Relaxed structures from a DFT study of C on Si's site near the interface of SiO2 on 4H-SiC(1-100)

They can include metastable forms and reference structures, such as a clean host or a free molecule. Learned potentials proposed many of the starting structures, and made any amorphous part.

A periodic cell (C81H4O69Si111, charge +1, net moment 1 μB), relaxed in r2SCAN:
265
Lattice="12.3112 0 0 0 10.0772 0 -0.1149 0.7693 25.09" pbc="T T T"
Si 7.628 5.147 0.171
Si 4.537 5.269 0.169
C 7.791 7.057 0.184
C 1.499 7.178 0.239
C 4.628 7.186 0.155
H 3.053 10.03 0.182
Si 10.752 5.123 0.341
Si 1.49 5.287 0.31
C 10.748 7.02 0.354
Si 6.106 2.687 1.146
Si 3.037 2.78 1.12
C 9.159 4.536 1.13
C 6.086 4.573 1.055
Si 3.068 7.762 1.137
Si 6.169 7.776 1.079
Si -0.006 2.647 1.161
Si 9.192 2.69 1.233
C -0.003 4.536 1.175
C 3.045 4.674 1.187
Si 9.223 7.775 1.223
Si 12.297 7.768 1.192
C 3.057 9.628 1.206
C 12.244 9.639 1.198
C 6.183 9.652 1.175
C 9.205 9.653 1.188
Si 4.6 0.203 2.04
C 1.539 2.087 2.034
C 4.561 2.1 2.012
Si 1.511 0.194 2.05
Si 7.676 0.191 2.11
Si 10.737 0.189 2.108
C 7.644 2.083 2.079
C 10.753 2.08 2.078
Si 6.12 5.214 2.882
Si 9.188 5.207 2.919
C 3.065 7.137 2.924
C 6.162 7.115 2.867
C 12.292 7.1 2.944
Si 3.055 5.248 2.951
Si 12.29 5.199 2.951
C 9.217 7.106 2.951
Si 1.523 2.705 3.821
Si 4.579 2.708 3.807
Si 7.662 2.704 3.841
Si 10.751 2.702 3.842
C 1.52 4.595 3.844
C 4.595 4.6 3.814
C 7.655 4.594 3.81
C 10.736 4.59 3.82
Si 1.523 7.747 3.833
Si 7.673 7.738 3.834
Si 4.608 7.753 3.801
C 1.51 9.634 3.829
C 4.602 9.64 3.825
Si 10.759 7.734 3.851
C 7.685 9.624 3.869
C 10.747 9.62 3.863
Si -0.02 0.183 4.734
Si 3.047 0.184 4.726
Si 6.133 0.188 4.729
C -0.02 2.08 4.715
C 3.052 2.08 4.709
C 6.121 2.08 4.701
C 9.211 2.079 4.728
Si 9.223 0.183 4.764
Si 1.512 5.224 5.622
Si 4.595 5.227 5.595
Si 7.669 5.226 5.599
Si 10.744 5.223 5.604
C 1.518 7.118 5.612
C 4.604 7.125 5.587
C 7.681 7.119 5.606
C 10.754 7.112 5.616
Si -0.027 2.707 6.49
Si 3.047 2.703 6.482
Si 6.132 2.703 6.472
Si 9.219 2.704 6.504
C 3.057 4.596 6.506
C 6.128 4.592 6.475
C 9.215 4.595 6.495
C 12.276 4.593 6.502
Si -0.023 7.735 6.513
Si 3.058 7.741 6.501
Si 6.141 7.746 6.49
Si 9.224 7.743 6.513
C -0.022 9.622 6.502
C 3.036 9.629 6.518
C 6.14 9.633 6.499
C 9.242 9.63 6.544
C 4.594 2.076 7.337
C 1.502 2.074 7.359
C 7.673 2.079 7.364
C 10.761 2.083 7.398
Si 1.477 10.265 7.42
Si 4.589 10.258 7.374
Si 7.686 10.262 7.392
Si 10.797 10.269 7.441
Si 6.129 5.225 8.246
Si 3.044 5.214 8.3
Si 9.231 5.221 8.283
Si 12.269 5.207 8.293
C -0.03 7.102 8.294
C 3.047 7.128 8.29
C 6.152 7.118 8.257
C 9.24 7.133 8.291
Si 1.48 2.637 9.142
Si 4.598 2.702 9.091
Si 7.673 2.705 9.133
C 7.667 4.595 9.109
C 4.579 9.613 9.136
Si 10.774 2.655 9.198
C 1.479 4.545 9.166
C 4.612 4.593 9.176
C 10.749 4.564 9.227
Si 4.621 7.73 9.156
Si 7.691 7.746 9.167
Si 1.488 7.766 9.178
Si 10.772 7.77 9.21
C 7.714 9.631 9.159
C 1.35 9.685 9.254
C 10.928 9.694 9.274
C 3.061 2.04 9.925
C 6.118 2.068 9.968
C 9.202 2.072 10.034
Si 3.022 10.228 10.031
Si 6.136 10.26 10.01
C -0.007 1.888 10.105
C -0.017 10.246 10.078
Si 9.272 10.272 10.068
Si 1.486 5.217 10.922
Si 7.653 5.233 10.858
C 1.528 7.108 10.93
C 4.672 7.109 10.938
C 7.688 7.127 10.947
Si 4.652 5.217 10.993
Si 10.732 5.238 11.022
C 10.717 7.131 10.994
Si 3.043 2.699 11.619
Si 6.071 2.674 11.72
C -0.01 9.68 11.66
Si 9.222 2.681 11.8
C 3.04 4.582 11.751
C 9.124 4.556 11.791
Si 3.114 7.689 11.781
Si -0.019 7.777 11.761
Si 6.18 7.795 11.843
C 3.086 9.558 11.795
C 6.146 9.671 11.775
C 9.227 9.678 11.838
Si -0.006 2.699 11.918
C 6.214 4.544 11.87
C -0.039 4.616 11.918
Si 9.185 7.803 11.885
C 4.522 2.084 12.596
C 7.611 2.108 12.645
Si 1.555 10.214 12.623
C 1.624 2.034 12.655
C 10.737 2.07 12.718
Si 4.594 10.271 12.663
Si 7.663 10.317 12.685
Si 10.788 10.28 12.717
O 8.708 4.93 13.161
O 3.29 6.92 13.234
O -0.052 7.125 13.272
Si 7.159 4.445 13.538
Si 2.992 5.331 13.459
O 6.386 7.483 13.468
O 8.978 7.545 13.514
Si 0.082 5.521 13.6
H 10.678 2.436 13.752
O 7.33 2.825 13.887
O 2.129 2.487 13.958
Si 3.772 2.766 14.134
O 1.625 9.645 14.141
H 4.618 9.815 14.069
O 1.558 5.246 14.187
O 7.626 9.707 14.197
O 4.003 4.395 14.328
Si 7.661 8.075 14.345
O 10.911 9.759 14.267
O 11.374 5.126 14.785
O 6.654 5.105 14.884
O 4.231 2.078 15.492
Si 1.74 8.983 15.617
O 2.782 7.734 15.719
Si 11.198 9.406 15.835
O 7.643 7.797 15.935
O 0.229 8.497 15.969
O 11.009 3.123 16.435
Si 11.329 4.708 16.35
Si 6.103 5.166 16.402
O 5.062 6.409 16.439
O 9.937 8.714 16.543
O 11.523 0.646 16.694
O 2.282 10.118 16.658
Si 3.972 7.524 16.817
Si 4.196 2.843 16.923
O 5.487 3.788 16.985
O 2.951 3.867 17.064
O 0.447 4.95 17.116
O 10.114 5.478 17.066
O 4.604 9.026 17.079
Si 8.511 8.366 17.224
O 7.404 5.303 17.301
Si 11.695 2.04 17.424
O 0.929 2.438 17.685
Si 3.555 10.153 17.679
Si 1.529 3.942 17.811
O 4.142 1.571 17.93
O 7.774 9.65 17.942
Si 8.803 5.557 18.012
O 3.244 7.093 18.207
O 8.703 7.171 18.34
O 11.032 2.103 18.892
O 8.91 4.382 19.146
O 3.115 9.589 19.139
O 1.812 4.35 19.35
Si 3.308 8.023 19.536
Si 8.016 10.212 19.478
O 9.586 9.787 19.61
O 7.892 1.794 19.76
O 4.792 7.818 20.142
Si 8.569 3.252 20.293
O 11.683 8.147 20.35
Si 11.287 2.152 20.493
O 2.078 7.608 20.476
O 7.014 9.322 20.456
Si 10.672 9.377 20.727
Si 1.209 4.336 20.848
O 0.209 3.072 20.973
Si 6.101 8.08 21.045
O 11.541 10.716 21.031
O 9.916 2.789 21.07
O 0.388 5.729 21.063
Si 0.604 7.337 21.069
O 6.922 6.679 21.219
O 7.784 4.176 21.42
O 2.435 4.139 21.932
O 9.68 8.991 21.945
Si 7.786 5.643 22.134
O 9.228 6.428 22.335
O 5.513 8.346 22.528
O 0.604 7.893 22.583
Si 9.368 7.889 23.039
O 2.946 8.947 23.116
Si 2.745 4.501 23.477
Si 1.413 8.786 23.638
Si 4.487 8.924 23.608
O 7.308 5.47 23.695
O 0.779 10.3 23.691
O 4.096 5.414 23.75
O 4.968 10.49 23.754
O 7.652 0.888 23.87
O 10.502 0.863 23.897
O 1.463 5.417 23.903
O 8.011 8.25 23.92
H 10.695 5.486 24.018
O 10.62 8.136 24.062
Si 11.993 1.038 24.564
Si 6.177 1.114 24.563
Si 9.077 1.204 24.601
O 2.864 3.259 24.564
O -0.087 2.656 24.77
O 5.97 2.723 24.757
O 9.084 2.824 24.82

A periodic cell (C81H4O69Si111, charge -1, net moment 1 μB), relaxed in r2SCAN:
265
Lattice="12.3112 0 0 0 10.0772 0 -0.1149 0.7693 25.09" pbc="T T T"
Si 7.628 5.164 0.198
Si 4.533 5.269 0.182
C 7.766 7.066 0.218
C 1.498 7.179 0.247
C 4.615 7.186 0.162
H 3.047 10.031 0.19
Si 1.483 5.288 0.329
Si 10.753 5.137 0.359
C 10.749 7.031 0.38
Si 3.033 2.78 1.134
C 9.158 4.538 1.134
C 6.079 4.571 1.057
Si 3.065 7.76 1.143
Si 6.171 7.768 1.074
Si 12.298 2.648 1.172
Si 6.101 2.689 1.155
Si 9.19 2.696 1.242
C 12.304 4.532 1.181
C 3.041 4.672 1.19
Si 9.22 7.754 1.212
Si 12.288 7.757 1.196
C 3.051 9.628 1.212
C 12.24 9.635 1.206
C 6.173 9.652 1.182
C 9.198 9.65 1.196
Si 4.596 0.202 2.047
C 1.532 2.085 2.042
C 4.555 2.099 2.018
Si 1.506 0.192 2.058
Si 7.673 0.188 2.115
Si 10.729 0.184 2.114
C 7.638 2.085 2.086
C 10.747 2.078 2.085
Si 6.122 5.218 2.885
Si 9.181 5.211 2.923
C 3.064 7.136 2.928
C 6.157 7.117 2.869
Si 3.051 5.249 2.957
Si 12.291 5.199 2.958
C 9.217 7.107 2.96
C 12.294 7.099 2.951
Si 1.517 2.708 3.835
Si 4.574 2.709 3.814
Si 10.745 2.702 3.848
C 1.518 4.595 3.848
C 4.592 4.6 3.817
C 7.65 4.594 3.812
C 10.732 4.59 3.825
Si 1.521 7.743 3.835
Si 7.674 7.733 3.829
Si 10.757 7.73 3.848
Si 4.61 7.752 3.801
C 1.506 9.632 3.834
C 4.597 9.639 3.829
Si 7.655 2.708 3.853
C 7.679 9.622 3.872
C 10.743 9.618 3.868
Si 3.044 0.185 4.727
Si 6.129 0.186 4.729
Si 12.286 0.182 4.736
C 3.047 2.078 4.712
C 6.112 2.078 4.704
C 9.205 2.077 4.731
C 12.283 2.079 4.719
Si 9.219 0.183 4.763
Si 1.511 5.213 5.626
Si 4.592 5.228 5.604
Si 7.666 5.215 5.6
Si 10.743 5.224 5.612
C 1.519 7.113 5.616
C 4.602 7.124 5.588
C 7.679 7.114 5.607
C 10.755 7.112 5.617
Si -0.029 2.71 6.49
Si 3.036 2.706 6.482
Si 6.13 2.706 6.47
Si 9.208 2.707 6.502
C 3.055 4.595 6.51
C 6.125 4.591 6.478
C 9.213 4.595 6.498
C 12.272 4.593 6.506
Si -0.024 7.734 6.511
Si 3.06 7.74 6.5
Si 6.14 7.745 6.487
Si 9.223 7.742 6.509
C -0.025 9.621 6.505
C 3.032 9.629 6.52
C 6.136 9.632 6.501
C 9.237 9.629 6.546
C 4.587 2.077 7.338
C 1.495 2.073 7.364
C 7.666 2.076 7.368
C 10.754 2.085 7.4
Si 1.474 10.265 7.417
Si 4.586 10.258 7.371
Si 7.683 10.262 7.389
Si 10.793 10.27 7.438
Si 6.122 5.226 8.242
Si 3.051 5.216 8.295
Si 9.235 5.222 8.278
Si 12.263 5.209 8.291
C -0.029 7.103 8.296
C 3.048 7.128 8.291
C 6.153 7.118 8.259
C 9.241 7.133 8.291
Si 1.474 2.638 9.14
Si 4.593 2.703 9.092
Si 7.668 2.705 9.13
C 7.665 4.596 9.107
Si 4.621 7.73 9.149
C 4.578 9.614 9.137
Si 10.768 2.657 9.2
C 1.478 4.546 9.167
C 4.61 4.591 9.18
C 10.747 4.565 9.231
Si 7.692 7.746 9.162
Si 1.489 7.767 9.173
Si 10.772 7.773 9.203
C 7.713 9.629 9.16
C 1.346 9.685 9.256
C 10.925 9.697 9.275
C 3.054 2.038 9.922
C 6.113 2.067 9.967
C 9.196 2.074 10.034
Si 3.02 10.228 10.025
Si 6.135 10.262 10.005
C -0.012 1.892 10.104
C -0.021 10.249 10.074
Si 9.269 10.275 10.063
Si 1.485 5.217 10.916
Si 7.652 5.231 10.853
C 1.528 7.108 10.93
C 4.671 7.105 10.938
C 7.687 7.127 10.949
Si 4.653 5.209 10.987
Si 10.727 5.237 11.019
C 10.718 7.133 10.994
Si 3.043 2.699 11.609
Si 6.067 2.674 11.715
C -0.014 9.682 11.662
Si 9.212 2.684 11.798
C 3.036 4.583 11.753
C 9.126 4.558 11.786
Si 3.114 7.687 11.774
Si -0.02 7.778 11.755
Si 6.178 7.795 11.835
C 3.083 9.557 11.796
C 6.143 9.668 11.774
C 9.224 9.68 11.838
Si -0.012 2.7 11.912
C 6.214 4.547 11.871
C -0.04 4.62 11.92
Si 9.185 7.805 11.878
C 1.618 2.039 12.645
C 4.517 2.083 12.595
C 7.606 2.11 12.635
Si 1.553 10.221 12.61
C 10.734 2.075 12.715
Si 4.593 10.271 12.654
Si 7.657 10.323 12.674
Si 10.784 10.286 12.705
O 8.707 4.934 13.166
O 3.286 6.92 13.235
O -0.049 7.129 13.274
Si 7.161 4.438 13.528
Si 2.987 5.33 13.45
O 6.385 7.489 13.47
O 8.98 7.554 13.516
Si 0.085 5.523 13.59
H 10.671 2.437 13.749
O 7.313 2.825 13.894
O 2.124 2.49 13.957
Si 3.765 2.766 14.12
O 1.619 9.663 14.142
H 4.619 9.817 14.063
O 1.557 5.251 14.195
O 7.625 9.717 14.195
O 3.996 4.395 14.334
Si 7.661 8.086 14.334
O 10.907 9.77 14.268
O 11.381 5.136 14.791
O 6.662 5.109 14.88
O 4.216 2.082 15.49
Si 1.737 8.996 15.607
O 2.779 7.747 15.715
Si 11.196 9.416 15.826
O 7.644 7.812 15.932
O 0.229 8.508 15.971
Si 11.327 4.716 16.349
O 11.009 3.13 16.442
Si 6.1 5.172 16.387
O 5.061 6.418 16.431
O 9.94 8.726 16.549
O 11.524 0.654 16.694
O 2.278 10.125 16.659
Si 3.973 7.535 16.805
Si 4.188 2.852 16.912
O 5.477 3.798 16.979
O 2.944 3.876 17.071
O 0.438 4.956 17.134
O 10.106 5.478 17.066
O 4.605 9.037 17.071
Si 8.51 8.375 17.22
O 7.391 5.31 17.306
Si 11.693 2.045 17.429
O 0.926 2.445 17.696
Si 3.555 10.162 17.673
Si 1.525 3.948 17.822
O 4.139 1.581 17.926
O 7.777 9.658 17.95
Si 8.794 5.562 18.011
O 3.247 7.103 18.196
O 8.701 7.176 18.335
O 11.027 2.103 18.896
O 8.902 4.385 19.143
O 3.122 9.596 19.134
O 1.819 4.353 19.359
Si 3.314 8.027 19.53
Si 8.016 10.214 19.491
O 9.586 9.792 19.619
O 7.891 1.801 19.771
O 4.801 7.821 20.123
Si 8.563 3.266 20.306
O 11.686 8.158 20.354
Si 11.284 2.156 20.499
O 2.077 7.608 20.455
O 7.007 9.326 20.46
Si 10.666 9.377 20.748
Si 1.211 4.343 20.86
O 11.537 0.645 21.034
O 0.208 3.078 20.965
O 9.917 2.802 21.07
O 0.388 5.737 21.054
Si 0.608 7.346 21.073
Si 6.096 8.08 21.057
O 6.913 6.68 21.222
O 7.785 4.193 21.425
O 2.429 4.146 21.943
O 9.671 8.992 21.951
Si 7.789 5.662 22.158
O 9.228 6.446 22.331
O 5.479 8.346 22.519
O 0.627 7.899 22.576
Si 9.369 7.901 23.076
O 2.938 8.966 23.123
Si 2.737 4.508 23.498
Si 4.476 8.925 23.628
O 7.306 5.48 23.708
Si 1.409 8.788 23.66
O 0.764 10.3 23.692
O 4.089 5.42 23.751
O 4.973 10.489 23.753
O 7.648 0.895 23.875
O 10.493 0.867 23.902
O 1.453 5.422 23.911
O 7.994 8.247 23.909
H 10.69 5.502 24.033
O 10.651 8.121 24.048
Si 11.983 1.033 24.581
Si 6.175 1.112 24.579
Si 9.071 1.202 24.622
O 2.856 3.259 24.57
O -0.091 2.652 24.777
O 5.963 2.722 24.762
O 9.079 2.824 24.828

A periodic cell (C81H4O69Si111, charge -2), relaxed in r2SCAN:
265
Lattice="12.3112 0 0 0 10.0772 0 -0.1149 0.7693 25.09" pbc="T T T"
Si 7.644 5.161 0.193
Si 4.549 5.268 0.18
C 7.783 7.065 0.211
C 1.511 7.177 0.243
C 4.63 7.184 0.158
H 3.06 10.02 0.174
Si 1.497 5.285 0.324
Si 10.768 5.137 0.358
C 10.763 7.029 0.374
Si 6.121 2.682 1.148
Si 3.048 2.772 1.128
C 9.172 4.534 1.132
C 6.097 4.567 1.053
Si 3.079 7.755 1.143
Si 6.189 7.764 1.069
Si 0.004 2.643 1.172
Si 9.207 2.689 1.24
C 0.007 4.529 1.178
C 3.055 4.668 1.185
Si 9.237 7.751 1.211
Si 12.301 7.753 1.196
C 3.069 9.623 1.198
C 6.2 9.646 1.164
C 9.219 9.646 1.187
C 12.256 9.632 1.199
Si 4.622 0.193 2.028
C 1.55 2.078 2.032
C 4.574 2.092 2.002
Si 1.524 0.184 2.054
Si 7.695 0.181 2.111
Si 10.747 0.179 2.117
C 7.657 2.079 2.078
C 10.764 2.074 2.082
Si 6.133 5.208 2.89
Si 9.202 5.205 2.931
C -0.005 7.093 2.947
C 3.078 7.128 2.921
C 6.177 7.107 2.858
Si -0.009 5.192 2.963
Si 3.066 5.239 2.959
C 9.232 7.101 2.954
Si 1.534 2.693 3.831
Si 4.59 2.696 3.81
Si 7.675 2.696 3.849
C 1.531 4.584 3.844
C 4.606 4.588 3.807
C 7.666 4.586 3.81
C 10.747 4.583 3.824
Si 1.536 7.738 3.841
Si 4.63 7.742 3.796
Si 7.692 7.729 3.832
C 1.526 9.624 3.819
C 4.633 9.63 3.791
Si 10.764 2.694 3.855
Si 10.771 7.726 3.857
C 7.706 9.617 3.863
C 10.762 9.614 3.865
Si -0.002 0.171 4.749
Si 3.084 0.164 4.698
Si 6.154 0.175 4.724
C -0.009 2.071 4.717
C 3.066 2.062 4.697
C 6.133 2.07 4.696
C 9.223 2.075 4.733
Si 9.242 0.175 4.779
Si 1.52 5.212 5.632
Si 4.602 5.211 5.599
Si 7.679 5.221 5.607
Si 10.755 5.219 5.618
C 1.531 7.105 5.61
C 4.626 7.106 5.57
C 7.697 7.113 5.601
C 10.767 7.107 5.618
C 3.094 9.609 6.438
Si -0.015 2.688 6.51
Si 3.046 2.675 6.489
Si 6.138 2.69 6.478
Si 9.23 2.699 6.523
C -0.029 4.581 6.504
C 3.063 4.565 6.493
C 6.135 4.58 6.471
C 9.22 4.594 6.499
Si -0.009 7.737 6.528
Si 3.083 7.724 6.495
Si 6.157 7.738 6.488
Si 9.239 7.751 6.522
C 0 9.618 6.501
C 6.169 9.623 6.484
C 9.264 9.635 6.553
C 4.601 2.057 7.33
C 1.507 2.039 7.355
C 7.677 2.076 7.367
C 10.767 2.09 7.422
Si 1.552 10.21 7.401
Si 4.612 10.232 7.362
Si 7.705 10.255 7.414
Si 10.829 10.267 7.491
Si 6.125 5.22 8.246
C 6.168 7.109 8.25
Si 3.044 5.172 8.296
Si 9.223 5.245 8.289
Si 12.27 5.212 8.303
C -0.017 7.101 8.297
C 3.086 7.052 8.26
C 9.244 7.148 8.295
Si 4.582 2.678 9.091
Si 7.655 2.709 9.142
C 7.657 4.601 9.105
Si 4.629 7.72 9.134
Si 1.544 7.781 9.133
C 1.647 9.562 9.052
C 4.644 9.599 9.123
Si 1.424 2.54 9.171
Si 10.727 2.707 9.231
C 1.462 4.502 9.168
C 4.611 4.567 9.172
C 10.729 4.603 9.227
Si 7.696 7.773 9.17
Si 10.784 7.811 9.216
C 7.716 9.648 9.176
C 10.852 9.711 9.307
C 3.051 2.009 9.914
C 6.103 2.062 9.967
C 9.163 2.103 10.048
Si 3.046 10.178 9.958
Si 6.152 10.25 9.998
Si 9.309 10.312 10.132
C 12.155 1.917 10.199
C 11.604 0.445 10.49
Si 1.464 5.227 10.906
Si 7.636 5.243 10.853
C 1.512 7.117 10.909
C 4.657 7.104 10.926
Si 4.634 5.213 10.978
Si 10.708 5.273 11.026
C 7.672 7.135 10.951
C 10.698 7.16 11.003
Si 3.011 2.687 11.592
Si 6.05 2.669 11.714
C 3.019 4.579 11.738
Si -0.036 7.83 11.746
C 12.2 9.71 11.746
Si 9.19 2.698 11.817
C 9.104 4.573 11.787
Si 3.089 7.696 11.755
Si 6.157 7.802 11.831
C 3.055 9.559 11.768
C 6.113 9.673 11.777
C 6.191 4.547 11.863
C 12.249 4.66 11.934
Si 9.161 7.829 11.895
C 9.155 9.682 11.882
Si 12.24 2.75 11.953
C 1.582 2.057 12.63
C 4.492 2.085 12.582
Si 1.502 10.232 12.564
Si 4.55 10.268 12.631
C 7.576 2.117 12.651
Si 7.614 10.323 12.694
Si 10.725 10.329 12.72
C 10.689 2.12 12.778
O 8.676 4.948 13.167
O 3.279 6.921 13.22
O -0.046 7.17 13.273
Si 2.973 5.333 13.432
Si 7.132 4.448 13.52
O 6.364 7.485 13.469
O 8.96 7.551 13.538
Si 0.077 5.569 13.584
H 10.601 2.492 13.805
O 2.103 2.491 13.948
O 7.274 2.842 13.907
H 4.575 9.826 14.046
Si 3.74 2.768 14.099
O 1.608 9.695 14.118
O 1.546 5.265 14.19
O 7.561 9.719 14.221
O 3.976 4.397 14.325
Si 7.635 8.09 14.336
O 10.775 9.861 14.348
O 11.377 5.185 14.801
O 6.64 5.128 14.875
O 4.188 2.09 15.479
Si 1.704 9.029 15.574
O 2.742 7.771 15.706
O 7.627 7.809 15.942
Si 11.146 9.447 15.851
O 0.197 8.554 15.959
Si 11.312 4.734 16.343
O 11.008 3.142 16.429
Si 6.073 5.185 16.373
O 5.035 6.434 16.423
O 9.936 8.702 16.612
O 2.253 10.145 16.648
O 11.474 0.645 16.795
Si 3.943 7.553 16.78
Si 4.161 2.866 16.892
O 5.447 3.814 16.971
O 2.919 3.891 17.066
O 10.08 5.472 17.075
O 4.582 9.052 17.054
O 0.412 4.97 17.153
Si 8.488 8.366 17.228
O 7.361 5.306 17.307
Si 11.67 2.067 17.441
Si 3.532 10.181 17.65
O 0.909 2.454 17.708
Si 1.505 3.959 17.82
O 4.116 1.599 17.916
Si 8.763 5.56 18.008
O 7.755 9.654 17.964
O 3.235 7.12 18.185
O 8.66 7.168 18.354
O 11.008 2.185 18.913
O 8.874 4.385 19.149
O 3.117 9.614 19.121
O 1.808 4.355 19.362
Si 3.314 8.048 19.511
Si 8.009 10.218 19.492
O 9.583 9.81 19.621
O 7.88 1.803 19.78
O 4.801 7.837 20.111
Si 8.55 3.268 20.31
O 11.697 8.182 20.351
Si 11.272 2.189 20.51
O 2.087 7.627 20.455
O 7.011 9.332 20.477
Si 10.671 9.398 20.74
Si 1.209 4.358 20.862
O 11.535 0.67 21.023
O 0.193 3.106 20.998
Si 6.094 8.082 21.049
O 9.898 2.813 21.094
O 0.395 5.758 21.055
Si 0.618 7.366 21.067
O 6.911 6.681 21.217
O 7.77 4.194 21.432
O 2.437 4.156 21.937
O 9.686 8.998 21.949
Si 7.79 5.667 22.152
O 9.231 6.45 22.318
O 5.48 8.332 22.516
O 0.637 7.909 22.574
Si 9.381 7.903 23.067
O 2.951 8.97 23.124
Si 2.751 4.509 23.492
Si 4.489 8.922 23.627
O 4.105 5.417 23.749
O 7.321 5.485 23.705
Si 1.422 8.791 23.66
O 0.783 10.305 23.688
O 4.997 10.484 23.74
O 7.673 0.895 23.86
O 10.514 0.866 23.893
O 1.467 5.424 23.905
O 8.004 8.241 23.902
H 10.703 5.497 24.033
O 10.661 8.118 24.042
Si 12 1.033 24.58
Si 6.201 1.107 24.568
Si 9.093 1.2 24.616
O 2.87 3.258 24.559
O -0.078 2.653 24.772
O 5.987 2.718 24.751
O 9.1 2.822 24.822
